Relaxed structures from a DFT study of Sn on Pt's site at the top of the slip by 1/6[11-2] on (111) in Pt (Fm-3m)

They can include metastable forms and reference structures, such as a clean host or a free molecule. Learned potentials proposed many of the starting structures, and made any amorphous part.

A guest at one site (Pt119Sn), relaxed in r2SCAN with the slip held:
120
Lattice="8.3613 -4.8274 0 0 9.6548 0 -0.1672 1.5126 22.8473" pbc="T T T"
Pt 5.573 -1.609 1.087
Pt 1.394 0.805 1.093
Pt 4.181 0.805 1.092
Pt 6.968 0.805 1.087
Pt 0.002 3.217 1.091
Pt 2.787 3.217 1.095
Pt 5.572 3.217 1.091
Pt 1.394 5.632 1.088
Pt 4.18 5.632 1.089
Pt 6.967 5.632 1.088
Pt 0.001 8.046 1.087
Pt 2.787 8.047 1.088
Pt 4.183 -0.802 3.364
Pt 6.977 -0.809 3.353
Pt 0.002 1.606 3.365
Pt 2.788 1.609 3.376
Pt 5.572 1.605 3.365
Pt 1.398 4.023 3.366
Pt 4.176 4.022 3.367
Pt 6.958 4.019 3.354
Pt 0 6.437 3.359
Pt 2.787 6.447 3.354
Pt 5.574 6.436 3.359
Pt 1.392 8.854 3.364
Pt 6.969 -2.415 5.629
Pt 2.788 0 5.647
Pt 5.583 -0.006 5.623
Pt 1.395 2.414 5.648
Pt 6.966 2.413 5.63
Pt 0.002 4.829 5.631
Pt 2.786 4.836 5.626
Pt 5.572 4.827 5.632
Pt 1.392 7.243 5.63
Pt 4.182 7.242 5.631
Pt -0.008 9.65 5.622
Pt 4.18 2.413 5.65
Pt 5.567 -1.606 7.899
Pt 1.393 0.804 7.918
Pt 4.182 0.805 7.921
Pt 6.963 0.81 7.898
Pt -0.011 3.226 7.903
Pt 2.789 3.217 7.923
Pt 5.586 3.226 7.904
Pt 1.392 5.624 7.9
Pt 4.182 5.625 7.901
Pt 6.972 5.638 7.899
Pt 0.006 8.047 7.898
Pt 2.787 8.031 7.902
Pt 4.178 -0.81 10.209
Pt 6.962 -0.799 10.202
Pt -0.016 1.614 10.209
Pt 5.59 1.619 10.209
Pt 1.387 4.023 10.213
Pt 4.196 4.028 10.213
Pt 6.978 4.028 10.2
Pt 0.007 6.431 10.2
Pt 2.789 6.428 10.205
Pt 5.571 6.444 10.2
Pt 1.392 8.835 10.207
Sn 2.773 1.603 10.253
Pt 8.186 3.115 12.544
Pt 6.792 5.532 12.546
Pt 5.409 -1.711 12.551
Pt 8.194 -1.71 12.553
Pt 1.204 0.694 12.559
Pt 4.04 0.699 12.551
Pt 6.81 0.701 12.552
Pt 2.626 3.15 12.554
Pt 5.409 3.124 12.555
Pt 1.222 5.54 12.553
Pt 4.012 5.549 12.553
Pt 2.617 7.952 12.552
Pt 2.622 1.513 14.847
Pt 8.194 -3.309 14.854
Pt 4.01 -0.907 14.859
Pt 6.795 -0.899 14.852
Pt 5.407 1.517 14.856
Pt 8.193 1.514 14.854
Pt 1.219 3.926 14.861
Pt 4.018 3.925 14.858
Pt 6.807 3.93 14.851
Pt 2.619 6.334 14.854
Pt 5.408 6.338 14.854
Pt 1.231 8.751 14.854
Pt 6.8 -2.508 17.121
Pt 2.621 -0.097 17.119
Pt 5.404 -0.097 17.12
Pt 8.189 -0.093 17.125
Pt 1.226 2.318 17.121
Pt 4.013 2.317 17.121
Pt 6.802 2.321 17.122
Pt 2.619 4.729 17.123
Pt 5.41 4.731 17.124
Pt 8.198 4.733 17.118
Pt 1.227 7.143 17.121
Pt 4.013 7.138 17.125
Pt 5.406 -1.706 19.39
Pt 8.194 -1.705 19.393
Pt 1.227 0.709 19.388
Pt 4.012 0.708 19.389
Pt 6.798 0.709 19.39
Pt 2.619 3.122 19.392
Pt 5.407 3.122 19.392
Pt 8.196 3.122 19.389
Pt 1.226 5.535 19.393
Pt 4.014 5.533 19.394
Pt 6.803 5.536 19.39
Pt 2.62 7.948 19.39
Pt 8.194 -3.315 21.663
Pt 4.014 -0.901 21.66
Pt 6.801 -0.901 21.663
Pt 2.62 1.512 21.665
Pt 5.407 1.513 21.662
Pt 8.195 1.513 21.662
Pt 1.226 3.926 21.668
Pt 4.013 3.926 21.667
Pt 6.801 3.926 21.662
Pt 2.62 6.34 21.665
Pt 5.407 6.34 21.663
Pt 1.226 8.754 21.66

A guest at one site (Pt119Sn), relaxed in r2SCAN with the slip held:
120
Lattice="8.3613 -4.8274 0 0 9.6548 0 -0.1672 1.5126 22.8473" pbc="T T T"
Pt 5.583 -1.613 1.078
Pt 1.394 0.804 1.101
Pt 4.18 0.802 1.088
Pt 6.968 0.805 1.083
Pt 0.004 3.218 1.09
Pt 2.784 3.217 1.09
Pt 5.565 3.214 1.078
Pt 1.394 5.641 1.079
Pt 4.18 5.633 1.084
Pt 6.969 5.629 1.09
Pt -0.002 8.049 1.088
Pt 2.789 8.049 1.088
Pt 4.191 -0.81 3.351
Pt 6.969 -0.804 3.358
Pt 0 1.61 3.375
Pt 2.788 1.61 3.375
Pt 5.574 1.607 3.358
Pt 1.393 4.033 3.354
Pt 4.179 4.024 3.358
Pt 6.958 4.018 3.352
Pt -0.002 6.438 3.357
Pt 2.788 6.438 3.357
Pt 5.575 6.435 3.358
Pt 1.394 8.849 3.374
Pt 6.954 -2.405 5.634
Pt 2.785 0 5.643
Pt 5.566 0.008 5.633
Pt 1.392 2.411 5.647
Pt 4.194 2.422 5.634
Pt 6.979 2.417 5.631
Pt -0.004 4.818 5.632
Pt 2.79 4.816 5.633
Pt 5.583 4.835 5.633
Pt 1.394 7.225 5.632
Pt 4.17 7.243 5.631
Pt 0.003 9.657 5.645
Pt 5.568 -1.605 7.903
Pt 4.183 0.806 7.91
Pt 6.967 0.804 7.899
Pt -0.007 3.222 7.912
Pt 2.79 3.22 7.912
Pt 5.579 3.221 7.901
Pt 1.394 5.625 7.903
Pt 4.181 5.632 7.899
Pt 6.965 5.636 7.91
Pt 0.001 8.04 7.908
Pt 2.787 8.038 7.909
Sn 1.398 0.807 7.967
Pt 4.181 -0.804 10.217
Pt 6.965 -0.805 10.211
Pt -0.024 1.613 10.231
Pt 2.824 1.631 10.231
Pt 5.588 1.609 10.204
Pt 1.394 4.022 10.219
Pt 4.186 4.034 10.206
Pt 6.963 4.019 10.214
Pt -0.003 6.425 10.207
Pt 2.784 6.434 10.21
Pt 5.563 6.439 10.207
Pt 1.385 8.829 10.228
Pt 6.798 0.714 12.549
Pt 5.4 3.117 12.547
Pt 5.413 -1.709 12.553
Pt 8.195 -1.691 12.566
Pt 1.225 0.707 12.553
Pt 4.011 0.7 12.561
Pt 2.611 3.123 12.564
Pt 8.193 3.124 12.554
Pt 1.227 5.543 12.555
Pt 4.016 5.529 12.55
Pt 6.8 5.534 12.555
Pt 2.633 7.944 12.563
Pt 5.404 1.512 14.85
Pt 6.797 3.924 14.849
Pt 1.227 8.753 14.85
Pt 8.195 -3.314 14.852
Pt 4.018 -0.904 14.858
Pt 6.802 -0.899 14.854
Pt 2.617 1.511 14.854
Pt 8.193 1.515 14.851
Pt 1.226 3.932 14.861
Pt 4.012 3.924 14.852
Pt 2.623 6.34 14.853
Pt 5.41 6.338 14.85
Pt 6.802 -2.51 17.12
Pt 2.618 -0.097 17.118
Pt 5.407 -0.097 17.118
Pt 8.194 -0.095 17.122
Pt 1.225 2.318 17.122
Pt 4.012 2.317 17.119
Pt 6.799 2.317 17.114
Pt 2.621 4.732 17.121
Pt 5.408 4.73 17.115
Pt 8.194 4.731 17.115
Pt 1.227 7.145 17.117
Pt 4.016 7.142 17.117
Pt 5.406 -1.706 19.386
Pt 8.194 -1.706 19.393
Pt 1.226 0.708 19.389
Pt 4.013 0.708 19.387
Pt 6.8 0.708 19.385
Pt 2.62 3.122 19.392
Pt 5.408 3.121 19.385
Pt 8.194 3.122 19.383
Pt 1.226 5.535 19.389
Pt 4.014 5.535 19.385
Pt 6.801 5.535 19.386
Pt 2.619 7.949 19.384
Pt 8.194 -3.315 21.664
Pt 4.013 -0.901 21.657
Pt 6.802 -0.901 21.661
Pt 2.619 1.513 21.664
Pt 5.407 1.513 21.657
Pt 8.194 1.512 21.657
Pt 1.226 3.925 21.665
Pt 4.012 3.926 21.66
Pt 6.801 3.927 21.656
Pt 2.62 6.34 21.658
Pt 5.407 6.341 21.658
Pt 1.226 8.754 21.659

A guest at one site (Pt119Sn), relaxed in r2SCAN with the slip held:
120
Lattice="8.3613 -4.8274 0 0 9.6548 0 -0.1672 1.5126 22.8473" pbc="T T T"
Pt 5.575 -1.611 1.084
Pt 1.393 0.802 1.094
Pt 4.195 0.798 1.073
Pt 6.971 0.806 1.084
Pt -0.001 3.218 1.094
Pt 2.789 3.218 1.094
Pt 5.573 3.216 1.084
Pt 1.394 5.645 1.075
Pt 4.177 5.633 1.084
Pt 6.954 5.625 1.074
Pt -0.002 8.048 1.083
Pt 2.789 8.048 1.083
Pt 4.173 -0.804 3.363
Pt 6.955 -0.797 3.361
Pt -0.003 1.608 3.361
Pt 2.791 1.608 3.361
Pt 5.57 1.615 3.363
Pt 1.394 4.026 3.363
Pt 4.194 4.031 3.362
Pt 6.975 4.023 3.364
Pt -0.003 6.43 3.364
Pt 2.79 6.43 3.364
Pt 5.578 6.442 3.364
Pt 1.393 8.835 3.361
Pt 6.964 -2.414 5.641
Pt 2.789 -0.003 5.64
Pt 5.575 0 5.641
Sn 1.393 2.413 5.645
Pt 4.185 2.414 5.64
Pt 6.967 2.413 5.641
Pt -0.001 4.831 5.642
Pt 2.79 4.832 5.642
Pt 5.574 4.827 5.642
Pt 1.393 7.241 5.642
Pt 4.181 7.242 5.641
Pt -0.003 9.65 5.641
Pt 5.578 -1.615 7.915
Pt 1.395 0.801 7.915
Pt 4.194 0.797 7.916
Pt 6.975 0.804 7.916
Pt -0.004 3.222 7.918
Pt 2.79 3.22 7.919
Pt 5.57 3.212 7.915
Pt 1.394 5.647 7.918
Pt 4.173 5.631 7.916
Pt 6.955 5.624 7.916
Pt -0.003 8.052 7.916
Pt 2.79 8.052 7.915
Pt 4.168 -0.806 10.22
Pt 6.945 -0.795 10.23
Pt 0.002 1.611 10.205
Pt 2.787 1.611 10.206
Pt 5.569 1.615 10.22
Pt 1.395 4.023 10.208
Pt 4.206 4.037 10.229
Pt 6.979 4.023 10.218
Pt -0.005 6.427 10.222
Pt 2.789 6.429 10.221
Pt 5.58 6.445 10.219
Pt 1.39 8.828 10.229
Pt 8.193 -1.705 12.547
Pt 1.228 0.708 12.545
Pt 4.012 0.71 12.55
Pt 2.62 3.121 12.546
Pt 6.803 5.538 12.55
Pt 5.404 -1.704 12.558
Pt 6.798 0.711 12.562
Pt 5.409 3.124 12.56
Pt 8.195 3.12 12.558
Pt 1.225 5.532 12.554
Pt 4.014 5.534 12.562
Pt 2.621 7.945 12.562
Pt 8.195 -3.315 14.846
Pt 2.619 1.512 14.846
Pt 1.226 3.926 14.849
Pt 6.799 3.927 14.85
Pt 1.226 8.757 14.849
Pt 4.016 -0.901 14.851
Pt 6.805 -0.903 14.851
Pt 5.407 1.512 14.851
Pt 8.195 1.514 14.854
Pt 4.009 3.925 14.852
Pt 2.619 6.341 14.854
Pt 5.408 6.339 14.851
Pt 6.801 -2.511 17.115
Pt 2.62 -0.096 17.112
Pt 5.407 -0.097 17.114
Pt 8.194 -0.096 17.119
Pt 1.226 2.317 17.115
Pt 4.013 2.317 17.114
Pt 6.8 2.317 17.116
Pt 2.619 4.731 17.118
Pt 5.407 4.73 17.114
Pt 8.194 4.732 17.112
Pt 1.226 7.145 17.116
Pt 4.014 7.144 17.116
Pt 5.407 -1.705 19.383
Pt 8.195 -1.705 19.387
Pt 1.226 0.711 19.382
Pt 4.012 0.708 19.381
Pt 6.801 0.707 19.384
Pt 2.62 3.122 19.387
Pt 5.407 3.122 19.382
Pt 8.194 3.121 19.382
Pt 1.226 5.534 19.387
Pt 4.013 5.534 19.385
Pt 6.802 5.535 19.381
Pt 2.62 7.949 19.382
Pt 5.416 1.508 21.648
Pt 5.398 6.335 21.648
Pt 1.226 8.763 21.648
Pt 8.192 -3.312 21.658
Pt 4.013 -0.901 21.655
Pt 6.801 -0.904 21.659
Pt 2.622 1.515 21.658
Pt 8.198 1.513 21.659
Pt 1.226 3.925 21.667
Pt 4.013 3.923 21.658
Pt 6.801 3.927 21.655
Pt 2.616 6.34 21.659

A guest at one site (Pt119Sn), relaxed in r2SCAN with the slip held:
120
Lattice="8.3613 -4.8274 0 0 9.6548 0 -0.1672 1.5126 22.8473" pbc="T T T"
Pt 5.568 -1.609 1.088
Pt 8.349 -1.602 1.086
Pt 1.389 0.803 1.084
Pt 4.185 0.803 1.084
Pt 6.964 0.81 1.088
Pt 2.787 3.223 1.086
Pt 5.586 3.226 1.086
Pt 1.39 5.626 1.089
Pt 4.184 5.626 1.088
Pt 6.972 5.637 1.088
Pt 0.007 8.046 1.088
Pt 2.787 8.031 1.086
Pt 4.184 -0.81 3.369
Pt 6.968 -0.804 3.369
Pt -0.003 1.609 3.369
Sn 2.787 1.607 3.363
Pt 5.577 1.609 3.368
Pt 1.392 4.028 3.37
Pt 4.182 4.028 3.369
Pt 6.967 4.023 3.369
Pt -0.001 6.437 3.369
Pt 2.787 6.437 3.37
Pt 5.576 6.436 3.369
Pt 1.391 8.845 3.369
Pt 6.973 -2.419 5.647
Pt 2.787 -0.003 5.647
Pt 5.587 -0.007 5.648
Pt 1.392 2.414 5.648
Pt 4.182 2.415 5.647
Pt 6.962 2.408 5.646
Pt 0.008 4.826 5.647
Pt 5.566 4.827 5.647
Pt 1.39 7.248 5.647
Pt 4.184 7.248 5.647
Pt -0.013 9.647 5.648
Pt 2.787 4.842 5.65
Pt 5.572 -1.61 7.918
Pt 1.392 0.803 7.91
Pt 4.182 0.804 7.91
Pt 6.967 0.807 7.918
Pt -0.011 3.225 7.93
Pt 2.787 3.22 7.911
Pt 5.585 3.225 7.928
Pt 1.392 5.631 7.919
Pt 4.182 5.631 7.919
Pt 6.968 5.634 7.919
Pt 0.002 8.044 7.918
Pt 2.787 8.033 7.928
Pt 4.175 -0.806 10.215
Pt 6.956 -0.798 10.225
Pt 0.001 1.613 10.215
Pt 2.787 1.61 10.206
Pt 5.573 1.614 10.215
Pt 1.389 4.02 10.216
Pt 4.185 4.02 10.216
Pt 6.979 4.028 10.224
Pt 0.001 6.436 10.216
Pt 2.788 6.424 10.225
Pt 5.574 6.436 10.215
Pt 1.398 8.849 10.214
Pt 5.408 -1.705 12.55
Pt 1.227 0.708 12.548
Pt 4.014 0.708 12.547
Pt 8.196 -1.707 12.554
Pt 6.801 0.708 12.552
Pt 2.62 3.12 12.55
Pt 5.406 3.121 12.554
Pt 8.193 3.122 12.55
Pt 1.226 5.535 12.553
Pt 4.013 5.535 12.554
Pt 6.799 5.536 12.551
Pt 2.62 7.949 12.553
Pt 8.194 -3.316 14.847
Pt 4.014 -0.901 14.845
Pt 6.801 -0.901 14.847
Pt 2.62 1.512 14.847
Pt 5.407 1.512 14.847
Pt 8.194 1.513 14.845
Pt 1.227 3.926 14.85
Pt 4.013 3.926 14.85
Pt 6.8 3.926 14.847
Pt 2.62 6.341 14.849
Pt 5.407 6.34 14.846
Pt 1.226 8.755 14.845
Pt 6.8 -2.51 17.11
Pt 2.62 -0.094 17.111
Pt 5.406 -0.097 17.109
Pt 8.195 -0.097 17.112
Pt 1.227 2.318 17.114
Pt 4.013 2.318 17.114
Pt 6.801 2.317 17.11
Pt 2.62 4.73 17.114
Pt 5.406 4.73 17.112
Pt 8.195 4.731 17.11
Pt 1.226 7.144 17.11
Pt 4.014 7.144 17.11
Pt 5.406 -1.706 19.38
Pt 8.194 -1.709 19.383
Pt 1.225 0.712 19.382
Pt 4.016 0.711 19.382
Pt 6.808 0.703 19.372
Pt 2.62 3.122 19.391
Pt 5.407 3.118 19.383
Pt 8.195 3.122 19.38
Pt 1.229 5.536 19.383
Pt 4.011 5.535 19.383
Pt 6.793 5.53 19.373
Pt 2.62 7.959 19.372
Pt 8.182 -3.322 21.645
Pt 5.42 1.505 21.645
Pt 2.62 6.354 21.645
Pt 4.016 -0.9 21.654
Pt 6.802 -0.903 21.655
Pt 2.62 1.51 21.664
Pt 8.196 1.514 21.654
Pt 1.226 3.927 21.663
Pt 4.014 3.927 21.663
Pt 6.799 3.925 21.655
Pt 5.405 6.341 21.654
Pt 1.224 8.755 21.654

A guest at one site (Pt119Sn), relaxed in r2SCAN with the slip held:
120
Lattice="8.3613 -4.8274 0 0 9.6548 0 -0.1672 1.5126 22.8473" pbc="T T T"
Pt 5.575 -1.609 1.093
Sn 1.394 0.805 1.091
Pt 4.186 0.804 1.092
Pt 6.968 0.805 1.093
Pt -0.002 3.223 1.094
Pt 2.79 3.223 1.094
Pt 5.573 3.218 1.093
Pt 1.394 5.632 1.094
Pt 4.181 5.632 1.094
Pt 6.963 5.631 1.093
Pt -0.003 8.04 1.093
Pt 2.79 8.04 1.093
Pt 4.192 -0.811 3.377
Pt 6.975 -0.805 3.374
Pt -0.004 1.61 3.377
Pt 2.79 1.61 3.377
Pt 5.57 1.605 3.374
Pt 1.394 4.037 3.378
Pt 4.174 4.023 3.374
Pt 6.956 4.016 3.377
Pt -0.003 6.442 3.375
Pt 2.791 6.443 3.375
Pt 5.579 6.432 3.374
Pt 1.393 8.845 3.376
Pt 2.788 -0.001 5.643
Pt 5.574 0.002 5.65
Pt 1.394 2.415 5.644
Pt 6.969 2.413 5.65
Pt 5.575 4.83 5.65
Pt -0.001 9.653 5.643
Pt 6.957 -2.407 5.661
Pt 4.191 2.42 5.66
Pt -0.001 4.826 5.651
Pt 2.789 4.826 5.651
Pt 1.394 7.228 5.66
Pt 4.18 7.24 5.65
Pt 5.566 -1.605 7.924
Pt 1.394 0.805 7.91
Pt 4.18 0.807 7.915
Pt 6.968 0.804 7.917
Pt -0.002 3.216 7.917
Pt 2.789 3.216 7.916
Pt 5.583 3.223 7.924
Pt 1.393 5.624 7.924
Pt 4.181 5.632 7.917
Pt 6.969 5.635 7.915
Pt 0.003 8.045 7.915
Pt 2.784 8.045 7.915
Pt 4.18 -0.804 10.212
Pt 6.967 -0.805 10.215
Pt 0 1.61 10.213
Pt 2.788 1.61 10.212
Pt 5.575 1.609 10.213
Pt 1.394 4.022 10.214
Pt 4.181 4.022 10.215
Pt 6.968 4.022 10.212
Pt 0.001 6.436 10.214
Pt 2.786 6.436 10.214
Pt 5.573 6.436 10.214
Pt 1.393 8.853 10.211
Pt 5.408 -1.706 12.547
Pt 8.195 -1.706 12.549
Pt 1.226 0.706 12.55
Pt 4.014 0.708 12.545
Pt 6.801 0.709 12.548
Pt 2.619 3.121 12.549
Pt 5.406 3.122 12.547
Pt 8.194 3.123 12.545
Pt 1.226 5.536 12.549
Pt 4.013 5.536 12.548
Pt 6.8 5.535 12.546
Pt 2.62 7.95 12.545
Pt 8.194 -3.315 14.845
Pt 4.014 -0.901 14.841
Pt 6.803 -0.902 14.843
Pt 2.62 1.512 14.845
Pt 5.407 1.513 14.841
Pt 8.193 1.513 14.842
Pt 1.226 3.926 14.846
Pt 4.01 3.925 14.843
Pt 6.8 3.926 14.841
Pt 2.62 6.34 14.842
Pt 5.407 6.34 14.842
Pt 1.226 8.755 14.843
Pt 6.801 -2.513 17.11
Pt 2.621 -0.094 17.109
Pt 5.414 -0.101 17.1
Pt 8.197 -0.096 17.11
Pt 1.226 2.318 17.116
Pt 4.013 2.314 17.109
Pt 6.801 2.317 17.107
Pt 2.617 4.731 17.11
Pt 5.4 4.726 17.1
Pt 8.192 4.733 17.11
Pt 4.013 7.144 17.107
Pt 1.226 7.154 17.1
Pt 5.407 -1.708 19.379
Pt 8.193 -1.704 19.386
Pt 1.226 0.707 19.387
Pt 4.024 0.701 19.368
Pt 6.801 0.709 19.378
Pt 2.621 3.123 19.386
Pt 5.407 3.12 19.378
Pt 8.193 3.123 19.378
Pt 1.226 5.548 19.368
Pt 4.012 5.536 19.378
Pt 6.79 5.529 19.369
Pt 2.621 7.95 19.378
Pt 8.189 -3.317 21.655
Pt 4.008 -0.901 21.658
Pt 6.789 -0.894 21.656
Pt 2.625 1.51 21.655
Pt 5.404 1.517 21.658
Pt 8.191 1.507 21.658
Pt 1.226 3.931 21.655
Pt 4.024 3.933 21.656
Pt 6.806 3.927 21.658
Pt 2.623 6.335 21.658
Pt 5.41 6.345 21.658
Pt 1.226 8.74 21.656
